Relaxed structures from a DFT study of Pt on Si's site at the 30° Shockley partial in Si (Fd-3m)

They can include metastable forms and reference structures, such as a clean host or a free molecule. Learned potentials proposed many of the starting structures, and made any amorphous part.

The defect in the dipole's cell (PtSi575, charge -1, net moment 1 μB), relaxed in r2SCAN:
576
Lattice="20.5541 -18.8822 0.9265 19.5229 18.8822 -0.7957 0 0 15.3992" pbc="T T T"
Si 11.99 9.031 -0.318
Si 27.57 9.819 -0.259
Si 25.39 6.665 -0.162
Si 25.365 9.015 -0.179
Si 14.231 9.813 -0.206
Si 14.251 12.181 -0.189
Si 16.553 3.532 -0.081
Si 23.237 3.527 -0.057
Si 16.501 5.889 -0.15
Si 23.178 5.88 -0.117
Si 18.727 6.668 -0.12
Si 18.706 9.025 -0.139
Si 20.93 9.807 -0.133
Si 20.937 12.164 -0.108
Si 23.157 12.948 -0.132
Si 16.493 12.959 -0.122
Si 16.546 15.32 -0.052
Si 23.19 15.305 -0.069
Si 21.027 2.74 -0.037
Si 18.791 16.108 -0.025
Si 12.379 -0.411 0.142
Si 18.92 -0.397 0.088
Si 14.552 0.389 0.071
Si 21.126 0.386 0.074
Si 12.422 -2.779 0.267
Si 25.776 -2.737 0.267
Si 28.088 -6.659 0.406
Si 10.288 -6.036 0.436
Si 10.283 -3.727 0.436
Si 30.319 -5.831 0.507
Si 30.337 -3.442 0.453
Si 8.048 -6.73 0.557
Si 5.875 -2.773 0.67
Si 32.616 -2.73 0.75
Si 5.947 -0.392 0.845
Si 3.782 0.409 0.935
Si 32.756 -0.376 0.987
Si 39.519 -0.406 1.069
Si 37.319 0.398 1.113
Si 4.06 2.764 1.158
Si 6.33 3.53 1.241
Si 6.375 5.894 1.318
Si 33.103 3.615 1.414
Si 33.136 5.948 1.47
Si 8.624 6.648 1.518
Si 28.711 6.704 1.618
Si 28.691 9.044 1.636
Si 10.873 9.844 1.579
Si 9.184 -0.624 1.716
Si 10.95 2.694 1.68
Si 30.961 2.718 1.681
Si 13.136 5.88 1.681
Si 26.514 5.885 1.75
Si 15.355 9.031 1.733
Si 13.174 3.517 1.763
Si 26.569 3.53 1.812
Si 19.846 5.88 1.814
Si 15.368 6.669 1.759
Si 22.064 6.662 1.807
Si 22.039 9.015 1.789
Si 17.588 9.812 1.781
Si 24.256 9.797 1.754
Si 24.253 12.146 1.774
Si 17.602 12.172 1.805
Si 19.833 12.955 1.824
Si 17.684 2.744 1.867
Si 24.365 2.743 1.868
Si 19.902 3.526 1.875
Si 19.88 15.313 1.892
Si 22.107 16.106 1.878
Si 15.6 -0.4 2.044
Si 22.284 -0.399 1.987
Si 11.245 0.367 2.038
Si 17.806 0.391 2.009
Si 24.49 0.389 1.961
Si 17.955 -16.114 2.086
Si 20.183 -15.321 2.071
Si 20.236 -12.962 2.146
Si 20.185 -3.533 2.117
Si 15.727 -2.754 2.13
Si 22.403 -2.752 2.125
Si 29.019 -0.306 2.099
Si 15.822 -12.153 2.197
Si 22.467 -12.178 2.165
Si 15.824 -9.806 2.227
Si 22.488 -9.817 2.196
Si 18.039 -9.022 2.19
Si 24.72 -9.036 2.244
Si 18.018 -6.67 2.179
Si 24.717 -6.672 2.227
Si 13.571 -5.907 2.242
Si 20.236 -5.887 2.171
Si 13.528 -3.553 2.192
Si 26.928 -3.508 2.223
Si 11.388 -9.068 2.348
Si 26.949 -5.877 2.305
Si 9.168 -2.884 2.327
Si 29.162 -2.67 2.321
Si 29.199 -9.851 2.403
Si 11.375 -6.73 2.371
Pt 31.169 0.482 2.429
Si 31.441 -6.655 2.465
Si 6.942 -5.959 2.5
Si 6.96 -3.619 2.544
Si 33.685 -5.887 2.646
Si 33.719 -3.517 2.704
Si 7.252 0.365 2.693
Si 35.98 -2.758 2.797
Si 2.708 -0.407 2.852
Si 0.516 0.399 2.899
Si 36.122 -0.388 2.987
Si 33.909 0.446 3.05
Si 7.476 2.706 3.148
Si 34.184 2.794 3.293
Si 32.024 6.707 3.418
Si 9.747 3.433 3.536
Si 29.824 3.665 3.529
Si 9.752 5.825 3.477
Si 29.793 5.984 3.544
Si 11.991 9.032 3.531
Si 11.988 6.651 3.578
Si 14.228 9.821 3.643
Si 27.585 9.805 3.587
Si 14.32 2.736 3.73
Si 27.673 2.755 3.743
Si 16.496 5.883 3.7
Si 23.188 5.88 3.73
Si 18.723 6.665 3.73
Si 25.4 6.669 3.68
Si 18.706 9.024 3.708
Si 25.371 9.019 3.668
Si 20.931 9.807 3.715
Si 14.243 12.193 3.658
Si 20.943 12.165 3.737
Si 23.166 12.95 3.714
Si 16.486 12.965 3.727
Si 21.034 2.741 3.809
Si 16.547 3.525 3.77
Si 23.244 3.525 3.787
Si 16.532 15.328 3.795
Si 23.212 15.308 3.774
Si 18.774 16.111 3.825
Si 18.962 -0.396 3.925
Si 25.521 -0.4 3.935
Si 21.167 0.388 3.909
Si 27.696 0.386 3.901
Si 21.269 -16.115 3.988
Si 16.872 -15.308 4.034
Si 23.512 -15.322 4.016
Si 19.06 -2.75 4.031
Si 12.228 -0.429 4.047
Si 14.441 0.386 3.951
Si 16.914 -12.953 4.104
Si 23.573 -12.963 4.092
Si 19.132 -12.169 4.08
Si 19.145 -9.813 4.112
Si 21.368 -9.032 4.117
Si 21.352 -6.676 4.105
Si 16.903 -5.892 4.105
Si 23.577 -5.897 4.135
Si 16.851 -3.539 4.054
Si 23.532 -3.542 4.072
Si 12.416 -2.775 4.123
Si 25.752 -2.747 4.11
Si 25.815 -12.187 4.159
Si 12.507 -9.843 4.243
Si 25.842 -9.82 4.183
Si 14.711 -9.032 4.162
Si 14.693 -6.682 4.155
Si 28.082 -9.038 4.3
Si 28.091 -6.659 4.256
Si 10.245 -5.917 4.292
Si 10.225 -3.555 4.298
Si 30.337 -3.449 4.297
Si 8.046 -6.73 4.407
Si 30.327 -5.835 4.358
Si 5.916 -2.793 4.51
Si 32.609 -2.709 4.635
Si 6.128 -0.431 4.631
Si 3.919 0.391 4.736
Si 30.81 0.614 4.824
Si 39.439 -0.398 4.92
Si 32.887 -0.375 5.024
Si 37.226 0.402 4.962
Si 4.08 2.755 4.996
Si 6.344 3.52 5.073
Si 6.384 5.888 5.158
Si 33.111 3.609 5.253
Si 33.129 5.945 5.324
Si 30.906 2.865 5.421
Si 8.63 6.647 5.363
Si 10.874 9.844 5.43
Si 10.924 2.68 5.545
Si 13.128 5.869 5.533
Si 28.704 6.71 5.505
Si 28.69 9.048 5.506
Si 13.161 3.501 5.617
Si 26.504 5.896 5.606
Si 15.362 6.662 5.607
Si 15.354 9.027 5.577
Si 22.039 9.014 5.636
Si 17.588 9.809 5.627
Si 24.255 9.794 5.602
Si 24.25 12.143 5.627
Si 17.605 12.17 5.646
Si 17.689 2.744 5.712
Si 24.353 2.744 5.724
Si 19.906 3.526 5.722
Si 26.552 3.544 5.655
Si 19.849 5.88 5.661
Si 22.066 6.661 5.652
Si 19.836 12.954 5.667
Si 19.887 15.313 5.729
Si 22.117 16.108 5.715
Si 15.635 -0.4 5.85
Si 28.921 -0.367 5.795
Si 17.832 0.391 5.83
Si 17.938 -16.116 5.942
Si 20.17 -15.322 5.926
Si 22.248 -0.401 5.871
Si 24.442 0.389 5.856
Si 20.229 -12.963 5.997
Si 15.817 -12.158 6.045
Si 22.459 -12.177 6.017
Si 22.483 -9.817 6.046
Si 18.036 -9.026 6.042
Si 18.014 -6.673 6.034
Si 20.231 -5.891 6.024
Si 13.535 -3.557 6.041
Si 20.179 -3.536 5.969
Si 15.732 -2.754 5.971
Si 22.395 -2.754 5.978
Si 11.092 0.348 5.988
Si 15.82 -9.809 6.078
Si 24.717 -9.037 6.096
Si 24.711 -6.675 6.075
Si 13.575 -5.909 6.084
Si 26.911 -3.519 6.073
Si 11.388 -9.071 6.172
Si 11.378 -6.734 6.171
Si 26.943 -5.885 6.152
Si 29.14 -2.699 6.152
Si 29.201 -9.852 6.251
Si 31.443 -6.656 6.318
Si 9.144 -2.875 6.304
Si 6.937 -5.962 6.354
Si 6.943 -3.624 6.421
Si 33.688 -5.89 6.506
Si 33.722 -3.518 6.572
Si 2.756 -0.403 6.637
Si 7.093 0.394 6.643
Si 35.985 -2.759 6.661
Si 0.555 0.399 6.69
Si 36.139 -0.394 6.908
Si 9.142 -0.622 6.958
Si 33.934 0.428 7.013
Si 7.448 2.724 7.017
Si 34.152 2.787 7.158
Si 9.745 5.83 7.33
Si 32.024 6.719 7.272
Si 9.732 3.442 7.391
Si 29.842 3.568 7.409
Si 29.82 5.921 7.406
Si 11.985 6.649 7.429
Si 11.992 9.029 7.38
Si 27.57 9.82 7.436
Si 16.503 5.886 7.546
Si 25.387 6.669 7.534
Si 25.364 9.018 7.52
Si 14.233 9.811 7.49
Si 14.256 12.179 7.504
Si 14.334 2.736 7.577
Si 27.658 2.768 7.584
Si 16.555 3.53 7.617
Si 23.233 3.528 7.64
Si 23.177 5.881 7.582
Si 18.729 6.667 7.578
Si 18.708 9.024 7.557
Si 20.932 9.805 7.564
Si 20.938 12.163 7.587
Si 23.158 12.948 7.564
Si 16.499 12.955 7.573
Si 16.556 15.315 7.639
Si 23.192 15.305 7.625
Si 27.809 0.419 7.707
Si 21.024 2.741 7.663
Si 18.799 16.107 7.671
Si 21.282 -16.117 7.828
Si 12.381 -0.411 7.842
Si 18.917 -0.397 7.79
Si 25.611 -0.395 7.771
Si 14.555 0.389 7.772
Si 21.121 0.386 7.777
Si 16.854 -15.316 7.891
Si 23.524 -15.326 7.854
Si 23.578 -12.966 7.935
Si 19.127 -12.174 7.932
Si 16.843 -3.537 7.907
Si 23.531 -3.536 7.922
Si 19.051 -2.751 7.883
Si 16.904 -12.959 7.957
Si 25.821 -12.194 8.003
Si 19.143 -9.817 7.962
Si 25.844 -9.825 8.03
Si 14.706 -9.032 8.014
Si 21.367 -9.033 7.968
Si 14.682 -6.683 8.008
Si 21.354 -6.675 7.955
Si 16.893 -5.891 7.958
Si 23.579 -5.894 7.985
Si 12.423 -2.779 7.966
Si 25.756 -2.747 7.963
Si 12.492 -9.818 8.095
Si 28.082 -9.041 8.149
Si 28.086 -6.66 8.106
Si 10.288 -6.036 8.134
Si 10.284 -3.727 8.135
Si 30.322 -5.836 8.207
Si 30.324 -3.445 8.15
Si 8.048 -6.73 8.255
Si 5.876 -2.775 8.365
Si 32.597 -2.713 8.506
Si 5.947 -0.393 8.534
Si 3.782 0.41 8.62
Si 39.551 -0.407 8.748
Si 37.362 0.398 8.788
Si 32.81 -0.368 8.947
Si 4.062 2.763 8.854
Si 6.331 3.529 8.938
Si 6.376 5.894 9.016
Si 33.113 3.611 9.128
Si 33.13 5.949 9.177
Si 8.625 6.647 9.217
Si 28.698 6.727 9.326
Si 28.685 9.062 9.341
Si 10.876 9.84 9.278
Si 9.181 -0.624 9.414
Si 10.95 2.693 9.379
Si 30.905 2.879 9.367
Si 13.137 5.878 9.38
Si 15.36 9.024 9.426
Si 13.175 3.515 9.463
Si 26.551 3.545 9.513
Si 19.846 5.881 9.515
Si 26.505 5.898 9.453
Si 15.37 6.664 9.455
Si 22.065 6.663 9.508
Si 22.039 9.016 9.489
Si 17.591 9.807 9.478
Si 24.256 9.798 9.454
Si 24.252 12.148 9.474
Si 17.608 12.167 9.5
Si 19.838 12.951 9.521
Si 17.685 2.744 9.568
Si 24.353 2.746 9.571
Si 19.904 3.526 9.577
Si 19.889 15.309 9.587
Si 22.114 16.105 9.575
Si 15.602 -0.399 9.747
Si 22.269 -0.399 9.7
Si 28.826 -0.374 9.692
Si 11.243 0.367 9.737
Si 17.809 0.392 9.714
Si 24.47 0.391 9.676
Si 17.962 -16.116 9.782
Si 20.187 -15.319 9.768
Si 20.238 -12.962 9.844
Si 20.18 -3.535 9.818
Si 15.727 -2.753 9.83
Si 22.397 -2.753 9.828
Si 15.819 -12.157 9.899
Si 22.468 -12.178 9.863
Si 15.821 -9.808 9.927
Si 22.486 -9.819 9.895
Si 18.036 -9.025 9.89
Si 24.718 -9.039 9.944
Si 18.016 -6.672 9.88
Si 24.709 -6.677 9.925
Si 13.571 -5.904 9.943
Si 20.233 -5.89 9.872
Si 13.528 -3.551 9.893
Si 26.904 -3.525 9.928
Si 26.94 -5.889 10.005
Si 9.167 -2.884 10.025
Si 29.128 -2.704 10.012
Si 30.894 0.616 9.969
Si 29.2 -9.852 10.102
Si 11.387 -9.063 10.05
Si 11.375 -6.726 10.072
Si 31.449 -6.659 10.163
Si 6.942 -5.958 10.2
Si 6.959 -3.619 10.243
Si 33.7 -5.906 10.346
Si 33.745 -3.541 10.409
Si 7.246 0.365 10.391
Si 36.014 -2.773 10.498
Si 2.727 -0.407 10.543
Si 0.544 0.4 10.585
Si 36.296 -0.417 10.704
Si 34.131 0.385 10.777
Si 7.474 2.705 10.847
Si 34.201 2.764 10.997
Si 32.029 6.717 11.125
Si 9.746 3.431 11.235
Si 9.752 5.823 11.176
Si 11.992 9.029 11.231
Si 29.803 3.714 11.268
Si 29.79 6.023 11.256
Si 11.987 6.648 11.277
Si 14.234 9.804 11.338
Si 27.583 9.811 11.295
Si 14.32 2.736 11.43
Si 27.662 2.77 11.439
Si 16.496 5.884 11.4
Si 23.187 5.881 11.434
Si 18.723 6.666 11.43
Si 25.398 6.673 11.387
Si 18.706 9.024 11.409
Si 25.369 9.023 11.371
Si 20.931 9.807 11.416
Si 14.257 12.168 11.352
Si 20.943 12.165 11.439
Si 16.497 12.95 11.426
Si 23.166 12.95 11.415
Si 21.035 2.742 11.514
Si 16.547 3.526 11.471
Si 23.245 3.527 11.496
Si 16.552 15.309 11.495
Si 23.212 15.309 11.475
Si 18.792 16.105 11.524
Si 18.965 -0.394 11.634
Si 25.54 -0.395 11.644
Si 21.172 0.39 11.626
Si 27.716 0.403 11.6
Si 21.278 -16.114 11.684
Si 16.884 -15.314 11.733
Si 23.518 -15.321 11.714
Si 19.06 -2.748 11.733
Si 12.226 -0.428 11.747
Si 14.439 0.386 11.652
Si 16.917 -12.957 11.804
Si 23.576 -12.961 11.791
Si 19.136 -12.171 11.779
Si 19.146 -9.814 11.812
Si 21.369 -9.032 11.817
Si 21.352 -6.675 11.805
Si 16.904 -5.89 11.806
Si 23.578 -5.896 11.835
Si 16.851 -3.538 11.755
Si 23.531 -3.539 11.774
Si 12.415 -2.774 11.823
Si 25.751 -2.744 11.819
Si 25.818 -12.186 11.858
Si 12.509 -9.834 11.945
Si 25.844 -9.819 11.883
Si 14.713 -9.027 11.863
Si 14.694 -6.678 11.855
Si 28.084 -9.038 12
Si 28.094 -6.658 11.955
Si 10.243 -5.913 11.992
Si 10.223 -3.553 11.998
Si 30.347 -3.449 11.994
Si 8.044 -6.725 12.11
Si 30.333 -5.838 12.051
Si 5.916 -2.793 12.211
Si 32.639 -2.739 12.332
Si 6.125 -0.43 12.334
Si 3.916 0.391 12.441
Si 30.958 0.608 12.43
Si 39.518 -0.409 12.624
Si 33.02 -0.407 12.674
Si 37.339 0.398 12.671
Si 4.08 2.755 12.697
Si 6.344 3.519 12.773
Si 6.384 5.888 12.858
Si 33.141 3.609 12.95
Si 33.142 5.948 13.022
Si 30.943 2.859 13.098
Si 8.63 6.646 13.063
Si 10.874 9.843 13.128
Si 10.922 2.68 13.245
Si 13.127 5.869 13.234
Si 28.709 6.71 13.227
Si 28.691 9.05 13.213
Si 13.159 3.502 13.317
Si 26.509 5.895 13.31
Si 15.362 6.661 13.309
Si 15.354 9.025 13.281
Si 22.038 9.016 13.338
Si 17.588 9.807 13.33
Si 24.254 9.796 13.305
Si 24.249 12.145 13.33
Si 17.688 2.746 13.414
Si 24.364 2.744 13.431
Si 19.905 3.527 13.424
Si 26.563 3.542 13.371
Si 19.847 5.882 13.362
Si 22.065 6.663 13.355
Si 17.606 12.168 13.353
Si 19.837 12.953 13.371
Si 19.889 15.311 13.436
Si 22.118 16.107 13.419
Si 29.022 -0.345 13.453
Si 17.828 0.393 13.532
Si 17.961 -16.114 13.64
Si 20.186 -15.316 13.624
Si 15.632 -0.4 13.55
Si 22.279 -0.397 13.581
Si 24.488 0.391 13.581
Si 20.238 -12.958 13.697
Si 15.827 -12.153 13.744
Si 22.466 -12.171 13.716
Si 22.489 -9.812 13.746
Si 18.04 -9.023 13.742
Si 18.017 -6.67 13.734
Si 20.235 -5.887 13.725
Si 13.534 -3.555 13.741
Si 20.182 -3.532 13.67
Si 15.732 -2.754 13.672
Si 22.4 -2.751 13.682
Si 11.089 0.348 13.688
Si 15.824 -9.805 13.777
Si 24.722 -9.031 13.796
Si 24.719 -6.667 13.774
Si 13.575 -5.908 13.785
Si 26.929 -3.506 13.774
Si 29.166 -2.687 13.85
Si 11.387 -9.066 13.873
Si 11.378 -6.73 13.871
Si 26.953 -5.875 13.851
Si 29.201 -9.853 13.951
Si 31.444 -6.656 14.018
Si 9.142 -2.873 14.005
Si 6.935 -5.959 14.057
Si 6.941 -3.622 14.124
Si 33.699 -5.92 14.192
Si 33.745 -3.563 14.258
Si 36 -2.772 14.349
Si 7.089 0.394 14.347
Si 2.763 -0.404 14.355
Si 0.565 0.397 14.418
Si 36.22 -0.41 14.569
Si 34.045 0.42 14.638
Si 9.14 -0.621 14.66
Si 7.446 2.724 14.718
Si 34.175 2.783 14.857
Si 9.745 5.83 15.031
Si 32.031 6.719 14.969
Si 9.731 3.442 15.092
Si 29.905 3.508 15.141
Si 29.846 5.877 15.104
Si 11.983 6.651 15.129
Si 14.333 2.737 15.276
Si 27.698 2.759 15.285
Si 27.96 0.423 15.449
Si 21.285 -16.116 15.532
Si 25.712 -0.382 15.486
Si 16.868 -15.311 15.584
Si 23.526 -15.325 15.556
Si 23.579 -12.965 15.636
Si 19.134 -12.169 15.631
Si 16.843 -3.536 15.606
Si 23.547 -3.527 15.621
Si 19.052 -2.75 15.583
Si 16.913 -12.954 15.656
Si 25.821 -12.194 15.704
Si 19.149 -9.812 15.662
Si 25.845 -9.824 15.73
Si 14.708 -9.032 15.713
Si 21.373 -9.027 15.668
Si 14.683 -6.683 15.707
Si 21.362 -6.669 15.655
Si 16.894 -5.89 15.657
Si 23.59 -5.886 15.685
Si 12.494 -9.819 15.792
Si 28.082 -9.04 15.849
